Relaxed point defects in Ga2Zn2S5 (P1)

Each is one defect in a periodic cell, named by the atoms that it adds and removes. Nearby atoms may have rearranged, and its site needn't be the most stable one. Unless it was free, the lattice is the bulk crystal's, which may come from another functional.

One interstitial Ga atom (Ga19S45Zn18, charge +1), loosely relaxed in r2SCAN:
82
Lattice="-8.6759 -4.8605 -0.0002 2.1084 -9.7198 -0.0001 -0.9681 -2.4815 17.8418" pbc="T T T"
S -3.216 -11.661 0.503
S -7.663 -6.678 0.621
S -1.267 -6.691 0.572
Ga -1.051 -11.208 1.134
Ga -5.518 -6.06 1.131
Ga 0.908 -6.417 1.175
Ga -5.142 -9.991 1.6
S -6.69 -13.124 1.772
S -2.197 -3.359 1.825
S -4.419 -7.825 2.056
Ga -4.616 -12.474 2.277
Ga -0.113 -2.867 2.331
Ga -2.187 -7.715 2.368
S -7.651 -9.671 2.9
S -1.163 -9.668 2.904
S -5.474 -4.617 2.908
S -8.689 -6.261 4.143
S -2.149 -6.248 4.172
S -4.4 -11.144 4.276
Zn -6.478 -5.781 4.608
Zn -2.181 -10.728 4.666
Zn 0.058 -5.844 4.715
S -5.373 -7.743 5.347
S -3.165 -2.951 5.326
S 1.148 -7.801 5.364
Ga -3.23 -7.175 5.919
Ga -1.048 -2.321 5.913
Ga -5.423 -12.062 6.035
S -2.126 -9.166 6.527
S 0.091 -4.292 6.541
S -6.417 -4.338 6.567
Ga -4.2 -3.832 7.148
Ga -6.377 -8.66 7.166
Ga 0.082 -8.697 7.155
S 1.029 -10.685 7.759
S -5.464 -10.647 7.829
S -3.237 -5.813 7.757
Zn -3.244 -10.197 8.385
Zn -7.557 -5.361 8.407
Zn -1.037 -5.353 8.381
S -2.105 -12.154 8.946
S -6.392 -7.289 8.98
S 0.092 -7.307 8.959
S -5.434 -13.495 10.066
S -3.238 -8.632 10.062
S -1.048 -3.784 10.053
Ga -3.277 -13.225 10.612
Ga -7.578 -8.372 10.621
Ga -1.089 -8.364 10.626
S -4.269 -5.376 11.143
S -6.475 -10.235 11.198
S 0.011 -10.235 11.186
Zn -6.532 -14.515 11.789
Zn -4.336 -9.651 11.786
Zn -2.147 -4.792 11.785
S -3.262 -11.687 12.428
S -7.552 -6.83 12.425
S -1.07 -6.832 12.441
Zn -7.526 -11.094 13.024
Zn -1.037 -11.089 13.02
Zn -5.311 -6.257 12.961
S -6.487 -13.098 13.672
S -4.283 -8.243 13.668
S -2.094 -3.368 13.654
Ga -4.335 -12.588 14.304
Ga -8.625 -7.722 14.304
Ga -2.137 -7.724 14.33
S -5.377 -4.826 14.781
S -7.598 -9.692 14.867
S -1.113 -9.7 14.877
Zn -7.552 -14.125 15.536
Zn -3.186 -4.354 15.545
Zn -5.38 -9.243 15.552
S -6.54 -16.095 16.068
S -4.401 -11.248 16.077
S -2.213 -6.358 16.079
Zn -6.448 -5.921 16.614
Zn -8.739 -10.7 16.744
Zn -2.228 -10.811 16.754
S -7.625 -12.643 17.29
S -0.957 -12.621 17.275
S -5.265 -7.758 17.255

One interstitial Ga atom (Ga19S45Zn18, charge +2, atomic moments summing to 0.7 μB), loosely relaxed in r2SCAN:
82
Lattice="-8.6759 -4.8605 -0.0002 2.1084 -9.7198 -0.0001 -0.9681 -2.4815 17.8418" pbc="T T T"
Zn -2.271 -4.748 0.059
S -3.378 -11.515 0.592
S -1.138 -6.713 0.607
S -7.663 -6.642 0.57
Ga -1.223 -11.059 1.185
Ga -5.471 -6.31 1.236
Ga 1.163 -6.267 1.158
S -6.606 -13.056 1.749
S -4.414 -8.202 1.675
S -2.235 -3.268 1.81
Ga -4.513 -12.588 2.296
Ga -0.037 -2.85 2.297
Ga -2.368 -7.755 2.359
S -7.602 -9.609 2.886
S -1.124 -9.593 2.943
S -5.401 -4.738 2.896
S -4.445 -11.088 4.076
S -2.268 -6.218 4.074
S -0.073 -1.36 4.06
Zn -2.249 -10.675 4.626
Zn -6.53 -5.804 4.592
Zn -0.045 -5.825 4.583
S -5.408 -7.76 5.227
S 1.074 -7.769 5.238
S -3.219 -2.903 5.247
Ga -5.483 -12.018 5.844
Ga -1.098 -2.298 5.846
Ga -3.3 -7.149 5.858
S -4.364 -14 6.449
S 0.015 -4.281 6.435
S -2.186 -9.13 6.466
Ga -6.442 -8.661 7.042
Ga 0.041 -8.659 7.058
Ga -4.258 -3.795 7.062
S -5.504 -10.644 7.671
S 1.002 -10.641 7.667
S -3.298 -5.773 7.678
Zn -3.304 -10.191 8.315
Zn -7.577 -5.337 8.305
Zn -1.084 -5.335 8.295
S -2.138 -12.131 8.869
S -6.428 -7.286 8.856
S 0.055 -7.281 8.871
S -5.457 -13.477 9.975
S -3.279 -8.614 9.989
S -1.074 -3.76 9.96
Ga -3.306 -13.203 10.532
Ga -7.6 -8.349 10.524
Ga -1.121 -8.345 10.532
S -6.491 -10.208 11.12
S -0.003 -10.202 11.088
S -4.294 -5.343 11.093
Zn -6.551 -14.475 11.71
Zn -4.355 -9.638 11.718
Zn -2.16 -4.777 11.684
S -7.548 -6.789 12.328
S -3.274 -11.673 12.369
S -1.094 -6.812 12.384
Zn -7.541 -11.063 12.946
Zn -1.034 -11.081 12.905
Zn -5.339 -6.2 12.909
S -2.032 -3.322 13.526
S -6.528 -13.066 13.602
S -4.303 -8.202 13.616
Ga -4.38 -12.558 14.223
Ga -2.139 -7.78 14.217
Ga -8.584 -7.663 14.214
S -7.592 -9.656 14.803
S -1.113 -9.722 14.805
S -5.54 -4.846 14.785
Zn -5.366 -9.252 15.448
Zn -7.568 -14.081 15.498
Ga -3.241 -4.191 15.542
S -6.616 -16.101 16.029
S -4.395 -11.231 16.022
S -2.113 -6.358 16.003
Zn -2.243 -10.753 16.668
Zn -8.572 -10.711 16.738
Zn -6.606 -5.797 16.713
S -7.468 -12.621 17.234
S -5.406 -7.747 17.222
S -0.966 -12.496 17.429

S in place of one Zn atom (Ga18S46Zn17, charge +2), loosely relaxed in r2SCAN:
81
Lattice="-8.6759 -4.8605 -0.0002 2.1084 -9.7198 -0.0001 -0.9681 -2.4815 17.8418" pbc="T T T"
S -7.608 -6.827 0.595
S -1.211 -6.708 0.649
S -3.336 -11.47 0.702
Ga -5.417 -6.324 1.205
Ga -1.079 -11.157 1.265
Ga 0.907 -6.571 1.436
S -6.521 -13.209 1.741
S -4.423 -8.232 1.749
S -2.24 -3.385 1.762
Ga -0.141 -2.972 2.296
Ga -4.44 -12.626 2.367
Ga -2.345 -7.786 2.37
S -7.571 -9.71 2.911
S -5.375 -4.795 2.926
S -1.081 -9.608 2.976
S -4.448 -11.113 4.119
S -2.258 -6.254 4.126
S -0.04 -1.451 4.067
Zn -2.232 -10.692 4.636
Zn -6.517 -5.859 4.599
Zn -0.047 -5.845 4.661
S -5.391 -7.786 5.307
S 1.099 -7.787 5.292
S -3.215 -2.923 5.28
Ga -5.461 -12.035 5.907
Ga -3.274 -7.173 5.913
Ga -1.09 -2.318 5.86
S -4.341 -14.026 6.468
S -2.16 -9.159 6.506
S 0.029 -4.295 6.503
Ga -6.43 -8.674 7.12
Ga 0.054 -8.676 7.107
Ga -4.24 -3.812 7.102
S -5.477 -10.657 7.735
S 1.01 -10.664 7.695
S -3.293 -5.791 7.737
Zn -7.573 -5.33 8.314
Zn -3.271 -10.198 8.36
Zn -1.087 -5.335 8.364
S -2.117 -12.145 8.915
S -6.435 -7.265 8.925
S 0.067 -7.284 8.92
S -5.444 -13.471 9.985
S -3.268 -8.605 10.022
S -1.097 -3.753 10.049
Ga -3.301 -13.198 10.573
Ga -7.624 -8.3 10.588
Ga -1.119 -8.336 10.581
S -6.507 -10.156 11.139
S -0.002 -10.194 11.166
S -4.313 -5.336 11.191
Zn -6.557 -14.413 11.728
Zn -4.366 -9.601 11.749
Zn -2.178 -4.755 11.788
S -3.26 -11.635 12.381
S -1.096 -6.801 12.427
S -7.605 -6.743 12.462
Zn -1.055 -11.05 12.979
Zn -7.554 -10.996 12.96
Zn -5.355 -6.191 13.018
S -6.408 -12.932 13.512
S -4.339 -8.201 13.65
S -2.151 -3.333 13.71
Ga -4.314 -12.5 14.27
Ga -8.7 -7.661 14.284
Ga -2.182 -7.715 14.283
S -7.625 -9.601 14.849
S -1.38 -9.771 14.878
S -5.436 -4.787 14.869
Zn -5.371 -9.202 15.537
Zn -3.208 -4.379 15.614
S -7.517 -14.237 15.746
S -4.508 -11.245 16.098
S -2.197 -6.406 16.087
S -6.575 -16.018 16.307
Zn -8.739 -10.699 16.649
Zn -2.355 -10.833 16.853
Zn -6.293 -5.748 16.879
S -7.451 -12.938 17.256
S -1.029 -12.623 17.322
S -5.375 -7.759 17.28

S in place of one Zn atom (Ga18S46Zn17, charge +1, atomic moments summing to 0.7 μB), relaxed in r2SCAN:
81
Lattice="-8.6759 -4.8605 -0.0002 2.1084 -9.7198 -0.0001 -0.9681 -2.4815 17.8418" pbc="T T T"
S -7.576 -6.863 0.584
S -1.176 -6.71 0.641
S -3.307 -11.5 0.698
Ga -1.065 -11.155 1.238
Ga -5.381 -6.344 1.187
Ga 0.971 -6.522 1.377
S -6.539 -13.205 1.816
S -4.405 -8.242 1.789
S -2.216 -3.371 1.764
Ga -4.449 -12.632 2.345
Ga -2.311 -7.784 2.338
Ga -0.114 -2.97 2.294
S -7.574 -9.701 2.934
S -5.38 -4.804 2.913
S -1.063 -9.612 2.963
S -4.435 -11.112 4.112
S -2.247 -6.259 4.119
S -0.033 -1.443 4.07
Zn -2.223 -10.689 4.608
Zn -6.512 -5.857 4.592
Zn -0.046 -5.844 4.653
S -5.395 -7.788 5.312
S 1.092 -7.787 5.291
S -3.214 -2.921 5.279
Ga -5.463 -12.032 5.884
Ga -3.271 -7.175 5.896
Ga -1.088 -2.315 5.853
S -4.341 -14.02 6.461
S -2.159 -9.163 6.496
S 0.024 -4.291 6.505
Ga -6.437 -8.673 7.124
Ga 0.052 -8.673 7.104
Ga -4.242 -3.81 7.099
S -5.476 -10.658 7.72
S 1.006 -10.664 7.69
S -3.292 -5.792 7.723
Zn -7.575 -5.329 8.303
Zn -3.272 -10.195 8.358
Zn -1.091 -5.325 8.367
S -2.13 -12.146 8.909
S -6.446 -7.261 8.922
S 0.047 -7.283 8.915
S -5.458 -13.48 9.972
S -3.28 -8.608 10.02
S -1.111 -3.743 10.047
Ga -3.323 -13.189 10.579
Ga -7.639 -8.284 10.602
Ga -1.133 -8.324 10.594
S -0.013 -10.187 11.139
S -6.517 -10.138 11.132
S -4.324 -5.321 11.195
Zn -6.576 -14.385 11.741
Zn -4.373 -9.6 11.765
Zn -2.187 -4.735 11.804
S -3.285 -11.645 12.374
S -1.115 -6.782 12.415
S -7.64 -6.735 12.464
Zn -7.553 -11.001 12.956
Zn -1.075 -11.03 12.963
Zn -5.401 -6.164 13.016
S -6.47 -12.941 13.527
S -4.385 -8.169 13.636
S -2.142 -3.301 13.712
Ga -4.38 -12.509 14.263
Ga -2.215 -7.718 14.265
Ga -8.685 -7.649 14.343
S -1.416 -9.74 14.812
S -7.626 -9.615 14.855
S -5.441 -4.773 14.87
Zn -5.373 -9.209 15.537
Zn -3.205 -4.363 15.605
S -7.514 -14.347 15.928
S -4.509 -11.248 16.093
S -2.195 -6.394 16.059
S -6.485 -16.135 16.399
Zn -8.712 -10.785 16.658
Zn -2.336 -10.787 16.78
Zn -6.291 -5.798 16.867
S -1.034 -12.597 17.304
S -5.292 -7.781 17.293
S -7.413 -12.915 17.372

S in place of one Ga atom (Ga17S46Zn18, charge +3), loosely relaxed in r2SCAN:
81
Lattice="-8.6759 -4.8605 -0.0002 2.1084 -9.7198 -0.0001 -0.9681 -2.4815 17.8418" pbc="T T T"
S -7.702 -6.689 0.589
S -1.127 -6.727 0.636
S -3.465 -11.634 0.83
Ga -5.486 -6.4 0.966
Ga 0.978 -6.086 1.116
Ga -0.945 -11.122 1.31
S -2.226 -3.369 1.844
S -6.31 -13.054 1.865
S -4.477 -8.102 1.938
S -4.452 -12.644 2.325
Ga -2.326 -7.662 2.349
Ga -0.101 -2.903 2.319
S -5.467 -4.652 2.842
S -1.115 -9.552 2.948
S -7.558 -9.636 2.952
S -4.416 -11.176 4.018
S -2.265 -6.195 4.136
S -0.05 -1.384 4.086
Zn -2.112 -10.678 4.659
Zn -6.557 -5.822 4.679
Zn -0.055 -5.809 4.654
S -5.403 -7.757 5.273
S 1.059 -7.791 5.251
S -3.215 -2.934 5.298
Ga -5.52 -12.119 5.909
Ga -3.281 -7.156 5.915
Ga -1.081 -2.322 5.879
S -4.349 -14.029 6.502
S -2.188 -9.166 6.494
S 0.014 -4.301 6.504
Ga 0.04 -8.684 7.109
Ga -6.461 -8.642 7.102
Ga -4.231 -3.801 7.155
S -5.455 -10.643 7.616
S 0.993 -10.67 7.696
S -3.308 -5.802 7.742
Zn -3.278 -10.209 8.397
Zn -7.607 -5.365 8.409
Zn -1.099 -5.349 8.4
S -6.43 -7.299 8.925
S 0.057 -7.301 8.903
S -2.142 -12.151 8.951
S -5.47 -13.486 10.041
S -3.276 -8.627 10.039
S -1.09 -3.772 10.055
Ga -3.321 -13.226 10.634
Ga -7.61 -8.365 10.613
Ga -1.116 -8.369 10.598
S -6.491 -10.231 11.144
S -0.011 -10.232 11.165
S -4.327 -5.37 11.201
Zn -6.561 -14.493 11.784
Zn -4.366 -9.637 11.781
Zn -2.18 -4.799 11.786
S -3.291 -11.681 12.449
S -7.6 -6.823 12.434
S -1.088 -6.834 12.417
Zn -7.533 -11.087 12.978
Zn -1.049 -11.097 12.999
Zn -5.38 -6.229 13.028
S -6.503 -13.082 13.679
S -4.314 -8.224 13.667
S -2.147 -3.386 13.681
Ga -4.361 -12.562 14.333
Ga -8.675 -7.737 14.296
Ga -2.158 -7.724 14.298
S -7.6 -9.688 14.847
S -1.126 -9.698 14.865
S -5.444 -4.824 14.912
Zn -7.589 -14.083 15.536
Zn -5.38 -9.223 15.526
Zn -3.189 -4.415 15.563
S -6.652 -16.111 16.094
S -4.419 -11.229 16.128
S -2.204 -6.404 16.094
Zn -6.584 -6.002 16.623
Zn -8.715 -10.751 16.688
Zn -2.24 -10.746 16.711
S -7.449 -12.608 17.293
S -1.1 -12.647 17.308
S -5.283 -7.738 17.288

S in place of one Ga atom (Ga17S46Zn18, charge +1), loosely relaxed in r2SCAN:
81
Lattice="-8.6759 -4.8605 -0.0002 2.1084 -9.7198 -0.0001 -0.9681 -2.4815 17.8418" pbc="T T T"
S -3.379 -11.709 0.553
S -7.678 -6.729 0.595
S -1.059 -6.763 0.661
Ga -5.449 -6.437 1.081
Ga 1.112 -6.23 1.171
Ga -1.075 -11.196 1.261
S -6.303 -13.1 1.605
S -4.391 -8.245 1.804
S -2.231 -3.398 1.802
S -4.425 -12.622 2.182
Ga -2.29 -7.765 2.336
Ga -0.118 -2.928 2.303
S -5.439 -4.825 2.798
S -7.563 -9.647 2.946
S -1.132 -9.656 2.965
S -2.257 -6.243 4.111
S -0.071 -1.393 4.078
S -4.56 -10.749 4.388
Zn -0.048 -5.824 4.641
Zn -6.57 -5.739 4.627
Zn -2.328 -10.653 4.678
S -5.438 -7.666 5.322
S 1.096 -7.741 5.334
S -3.259 -2.877 5.298
Ga -3.288 -7.147 5.902
Ga -1.122 -2.282 5.866
Ga -5.484 -11.902 5.998
S -4.384 -13.95 6.504
S 0.004 -4.263 6.496
S -2.173 -9.108 6.552
Ga -6.451 -8.635 7.124
Ga 0.036 -8.642 7.128
Ga -4.27 -3.789 7.115
S 0.987 -10.639 7.709
S -3.299 -5.766 7.729
S -5.569 -10.598 7.884
Zn -3.331 -10.166 8.378
Zn -7.6 -5.305 8.356
Zn -1.091 -5.327 8.364
S -2.167 -12.126 8.927
S -6.462 -7.253 8.935
S 0.052 -7.277 8.953
S -5.469 -13.481 10.057
S -3.276 -8.616 10.07
S -1.088 -3.772 10.055
Ga -3.31 -13.214 10.599
Ga -7.608 -8.35 10.601
Ga -1.12 -8.355 10.611
S -6.503 -10.212 11.192
S -0.011 -10.224 11.173
S -4.311 -5.363 11.164
Zn -6.552 -14.509 11.785
Zn -4.362 -9.652 11.788
Zn -2.175 -4.797 11.786
S -3.276 -11.691 12.431
S -7.579 -6.829 12.429
S -1.087 -6.83 12.438
Zn -7.537 -11.091 13.015
Zn -1.045 -11.097 13.008
Zn -5.339 -6.245 12.994
S -6.493 -13.094 13.667
S -4.305 -8.243 13.667
S -2.14 -3.391 13.675
Ga -4.337 -12.601 14.31
Ga -8.659 -7.754 14.286
Ga -2.155 -7.739 14.314
S -7.605 -9.701 14.864
S -1.123 -9.71 14.87
S -5.418 -4.86 14.859
Zn -7.581 -14.091 15.545
Zn -5.371 -9.272 15.541
Zn -3.192 -4.412 15.582
S -6.621 -16.119 16.045
S -4.386 -11.268 16.087
S -2.209 -6.41 16.09
Zn -6.543 -6.056 16.633
Zn -8.723 -10.778 16.736
Zn -2.225 -10.774 16.761
S -1.068 -12.669 17.321
S -7.459 -12.622 17.275
S -5.284 -7.826 17.283

S in place of one Ga atom (Ga17S46Zn18, charge +2, atomic moments summing to 0.7 μB), loosely relaxed in r2SCAN:
81
Lattice="-8.6759 -4.8605 -0.0002 2.1084 -9.7198 -0.0001 -0.9681 -2.4815 17.8418" pbc="T T T"
S -1.082 -6.75 0.644
S -7.69 -6.728 0.576
S -3.405 -11.724 0.673
Ga -5.467 -6.423 0.996
Ga 1.075 -6.2 1.152
Ga -1.029 -11.182 1.297
S -6.325 -13.118 1.651
S -2.224 -3.402 1.824
S -4.435 -8.161 1.89
S -4.453 -12.689 2.215
Ga -2.297 -7.717 2.336
Ga -0.104 -2.934 2.299
S -5.498 -4.741 2.776
S -7.557 -9.654 2.947
S -1.137 -9.615 2.966
S -2.258 -6.218 4.123
S -0.069 -1.398 4.069
S -4.505 -10.846 4.29
Zn -0.05 -5.814 4.649
Zn -2.247 -10.636 4.704
Zn -6.583 -5.775 4.656
S 1.088 -7.756 5.296
S -5.421 -7.711 5.306
S -3.249 -2.89 5.288
Ga -3.283 -7.131 5.913
Ga -1.112 -2.291 5.866
Ga -5.498 -11.97 5.97
S -4.364 -13.967 6.488
S -2.178 -9.108 6.544
S 0.007 -4.267 6.497
Ga 0.049 -8.653 7.12
Ga -6.461 -8.627 7.131
Ga -4.249 -3.784 7.127
S 0.997 -10.647 7.701
S -3.304 -5.77 7.741
S -5.513 -10.601 7.79
Zn -3.294 -10.172 8.409
Zn -7.594 -5.324 8.37
Zn -1.091 -5.335 8.376
S -2.153 -12.133 8.937
S -6.443 -7.261 8.939
S 0.055 -7.286 8.934
S -5.47 -13.481 10.046
S -3.275 -8.605 10.069
S -1.09 -3.77 10.051
Ga -3.314 -13.218 10.611
Ga -7.61 -8.354 10.606
Ga -1.115 -8.358 10.614
S -6.496 -10.218 11.168
S -0.009 -10.229 11.168
S -4.318 -5.363 11.183
Zn -6.554 -14.505 11.783
Zn -4.363 -9.648 11.787
Zn -2.176 -4.795 11.786
S -3.279 -11.689 12.437
S -7.585 -6.827 12.431
S -1.084 -6.828 12.433
Zn -7.531 -11.092 12.998
Zn -1.043 -11.1 13.005
Zn -5.357 -6.23 13.016
S -6.494 -13.092 13.671
S -4.311 -8.233 13.662
S -2.143 -3.394 13.683
Ga -4.345 -12.587 14.318
Ga -8.663 -7.753 14.289
Ga -2.157 -7.738 14.303
S -7.605 -9.704 14.857
S -1.121 -9.708 14.867
S -5.43 -4.845 14.892
Zn -7.581 -14.091 15.538
Zn -5.373 -9.263 15.517
Zn -3.188 -4.416 15.58
S -6.636 -16.122 16.063
S -4.4 -11.257 16.105
S -2.21 -6.415 16.089
Zn -6.566 -6.034 16.635
Zn -8.72 -10.793 16.714
Zn -2.231 -10.766 16.735
S -1.094 -12.669 17.328
S -7.446 -12.628 17.284
S -5.276 -7.798 17.265

Zn in place of one S atom (Ga18S44Zn19, charge +2), loosely relaxed in r2SCAN:
81
Lattice="-8.6759 -4.8605 -0.0002 2.1084 -9.7198 -0.0001 -0.9681 -2.4815 17.8418" pbc="T T T"
Zn -2.075 -4.393 0.508
S -7.67 -6.647 0.634
S -3.372 -11.595 0.678
S -1.138 -6.66 0.7
Ga -1.283 -10.953 1.119
Ga -5.481 -6.346 1.303
Ga 1.169 -6.268 1.251
S -6.618 -13.086 1.776
S -4.427 -8.252 1.754
Ga -0.369 -3.036 2.101
Ga -4.547 -12.649 2.401
Ga -2.375 -7.758 2.385
S -7.654 -9.586 2.924
S -1.104 -9.639 2.954
S -5.429 -4.785 2.988
S -0.202 -1.508 3.974
S -4.485 -11.099 4.128
S -2.268 -6.252 4.127
Zn -6.672 -5.897 4.579
Zn -0.041 -5.825 4.632
Zn -2.282 -10.691 4.661
S -5.46 -7.786 5.298
S 1.052 -7.782 5.299
S -3.273 -2.93 5.284
Ga -1.136 -2.334 5.847
Ga -5.503 -12.047 5.911
Ga -3.343 -7.17 5.903
S -4.426 -14.056 6.489
S -2.209 -9.15 6.511
S -0.02 -4.307 6.511
Ga -6.48 -8.685 7.119
Ga 0.017 -8.672 7.118
Ga -4.318 -3.839 7.1
S -5.519 -10.666 7.735
S 0.965 -10.676 7.682
S -3.338 -5.804 7.728
Zn -3.318 -10.2 8.38
Zn -7.627 -5.362 8.37
Zn -1.13 -5.344 8.374
S -2.162 -12.159 8.905
S -6.45 -7.297 8.93
S 0.034 -7.29 8.938
S -5.467 -13.501 10.05
S -3.27 -8.631 10.074
S -1.084 -3.777 10.064
Ga -3.31 -13.218 10.595
Ga -7.602 -8.359 10.609
Ga -1.114 -8.351 10.625
S -6.481 -10.211 11.201
S -0.001 -10.211 11.198
S -4.293 -5.347 11.197
Zn -6.546 -14.479 11.805
Zn -4.356 -9.625 11.816
Zn -2.167 -4.761 11.812
S -3.266 -11.673 12.44
S -7.56 -6.807 12.437
S -1.069 -6.799 12.487
Zn -7.5 -11.055 13.049
Zn -1.044 -11.073 13.025
Zn -5.342 -6.199 13.023
S -6.475 -13.066 13.699
S -4.276 -8.186 13.72
S -2.081 -3.339 13.703
Ga -4.328 -12.541 14.33
Ga -8.592 -7.687 14.334
Ga -2.124 -7.722 14.347
S -1.077 -9.671 14.905
S -7.512 -9.632 14.905
S -5.395 -4.8 14.895
Zn -7.516 -14.068 15.604
Zn -5.282 -9.171 15.622
Zn -3.202 -4.275 15.557
S -6.55 -16.086 16.119
S -4.374 -11.21 16.125
S -2.116 -6.275 16.118
Zn -2.226 -10.69 16.748
Zn -8.541 -10.679 16.797
Zn -6.513 -5.855 16.755
S -7.458 -12.608 17.325
S -0.982 -12.572 17.344
S -5.232 -7.684 17.435

Zn in place of one S atom (Ga18S44Zn19, charge +4), loosely relaxed in r2SCAN:
81
Lattice="-8.6759 -4.8605 -0.0002 2.1084 -9.7198 -0.0001 -0.9681 -2.4815 17.8418" pbc="T T T"
S -3.544 -11.606 0.62
S -1.113 -6.753 0.697
S -7.657 -6.663 0.706
Ga -1.654 -10.611 1.023
Ga 1.213 -6.332 1.181
Ga -5.418 -6.257 1.301
S -4.402 -8.171 1.734
S -6.648 -13.138 1.818
Ga -4.583 -12.637 2.44
Ga -2.394 -7.689 2.505
Ga -8.075 -7.712 2.624
S -7.574 -9.783 3.02
S -1.169 -9.604 2.952
S -5.358 -4.715 2.977
S -4.464 -11.1 4.153
S -8.698 -6.233 4.161
S -2.265 -6.182 4.19
Zn -2.263 -10.699 4.717
Zn -0.053 -5.89 4.796
Zn -6.437 -5.754 4.752
S -5.405 -7.763 5.333
S 1.08 -7.829 5.335
S -3.188 -2.904 5.3
Ga -5.494 -12.012 5.954
Ga -3.302 -7.15 5.986
Ga -1.084 -2.326 5.977
S -2.18 -9.137 6.527
S -4.354 -13.978 6.561
S 0.024 -4.297 6.554
Ga -4.235 -3.781 7.149
Ga -6.434 -8.659 7.17
Ga 0.041 -8.683 7.172
S 1.008 -10.662 7.773
S -5.5 -10.646 7.772
S -3.304 -5.765 7.781
Zn -3.291 -10.196 8.402
Zn -7.576 -5.343 8.428
Zn -1.097 -5.35 8.435
S -2.12 -12.126 8.955
S -6.423 -7.283 8.972
S 0.068 -7.289 8.963
S -5.471 -13.455 10.058
S -3.283 -8.596 10.051
S -1.097 -3.744 10.068
Ga -3.315 -13.206 10.599
Ga -7.618 -8.357 10.617
Ga -1.127 -8.365 10.598
S -6.505 -10.213 11.199
S -0.012 -10.214 11.184
S -4.319 -5.354 11.166
Zn -6.56 -14.474 11.778
Zn -4.369 -9.631 11.758
Zn -2.204 -4.756 11.779
S -3.286 -11.656 12.432
S -7.605 -6.805 12.441
S -1.098 -6.794 12.432
Zn -7.546 -11.083 13.013
Zn -1.063 -11.086 12.986
Zn -5.384 -6.216 12.961
S -6.508 -13.072 13.684
S -4.325 -8.201 13.683
S -2.148 -3.361 13.697
Ga -2.157 -7.747 14.215
Ga -4.362 -12.545 14.277
Ga -8.668 -7.688 14.297
S -5.446 -4.816 14.847
S -7.645 -9.674 14.883
S -1.117 -9.666 14.871
Zn -7.559 -14.072 15.547
Zn -5.42 -9.287 15.458
Zn -3.299 -4.266 15.533
S -2.135 -6.283 16.033
S -6.654 -16.111 16.111
S -4.395 -11.223 16.09
Zn -2.214 -10.755 16.647
Zn -6.622 -5.785 16.635
Zn -8.573 -10.713 16.815
S -7.468 -12.614 17.304
S -5.444 -7.737 17.251
S -1.052 -12.638 17.377
Zn -3.219 -7.613 17.501

Zn in place of one S atom (Ga18S44Zn19, charge -2), loosely relaxed in r2SCAN:
81
Lattice="-8.6759 -4.8605 -0.0002 2.1084 -9.7198 -0.0001 -0.9681 -2.4815 17.8418" pbc="T T T"
S -3.66 -11.433 0.547
S -7.605 -6.733 0.625
S -1.164 -6.574 0.65
Ga -1.401 -11.275 1.115
Ga 1.095 -6.405 1.217
Ga -5.425 -6.284 1.166
S -6.623 -13.195 1.758
S -4.394 -8.141 1.785
Ga -4.547 -12.63 2.289
Ga -2.291 -7.713 2.308
Zn -2.287 -3.179 2.283
Ga 0.059 -3.169 2.307
S -1.166 -9.589 2.812
S -5.295 -4.702 2.856
S -7.27 -9.813 2.972
S -8.395 -6.297 4.01
S -2.132 -6.29 4.143
S -4.344 -11.223 4.158
Zn -2.087 -10.774 4.529
Zn 0.101 -5.895 4.588
S -2.842 -2.953 4.604
Zn -6.288 -5.757 4.677
S 1.137 -7.863 5.331
S -5.267 -7.794 5.296
Ga -0.947 -2.294 5.637
Ga -5.387 -12.168 5.923
Ga -3.154 -7.205 5.956
S 0.108 -4.315 6.442
S -2.129 -9.291 6.513
S -6.41 -4.345 6.579
Ga -3.937 -3.373 7.048
Ga 0.064 -8.795 7.102
Ga -6.37 -8.705 7.056
S 0.991 -10.811 7.626
S -5.448 -10.686 7.713
S -3.21 -5.798 7.678
Zn -7.606 -5.389 8.292
Zn -1.061 -5.4 8.268
Zn -3.277 -10.227 8.453
S 0.074 -7.371 8.909
S -6.432 -7.33 8.907
S -2.165 -11.989 9.361
S -5.535 -13.565 10.049
S -1.078 -3.838 9.997
S -3.317 -8.546 10.072
Ga -7.618 -8.372 10.561
Ga -1.152 -8.342 10.587
Ga -3.422 -13.166 10.687
S -6.51 -10.223 11.189
S -0.049 -10.184 11.243
S -4.399 -5.332 11.217
Zn -2.241 -4.768 11.729
Zn -6.593 -14.487 11.826
Zn -4.375 -9.607 11.799
S -7.631 -6.837 12.409
S -1.136 -6.796 12.418
S -3.413 -11.651 12.57
Zn -7.584 -11.081 13.012
Zn -1.169 -11.071 13.018
Zn -5.425 -6.179 13.047
S -2.195 -3.352 13.617
S -6.565 -13.073 13.707
S -4.36 -8.174 13.681
Ga -8.721 -7.725 14.284
Ga -2.205 -7.672 14.326
Ga -4.441 -12.517 14.446
S -7.653 -9.668 14.845
S -1.239 -9.667 14.869
S -5.529 -4.799 14.903
Zn -3.293 -4.295 15.548
Zn -7.7 -14.103 15.559
Zn -5.451 -9.147 15.586
S -6.7 -16.108 16.04
S -2.233 -6.277 16.048
S -4.503 -11.142 16.181
Zn -8.727 -10.751 16.788
Zn -6.678 -5.861 16.816
Zn -2.312 -10.692 16.852
S -7.587 -12.659 17.271
S -1.177 -12.607 17.29
S -5.348 -7.659 17.284
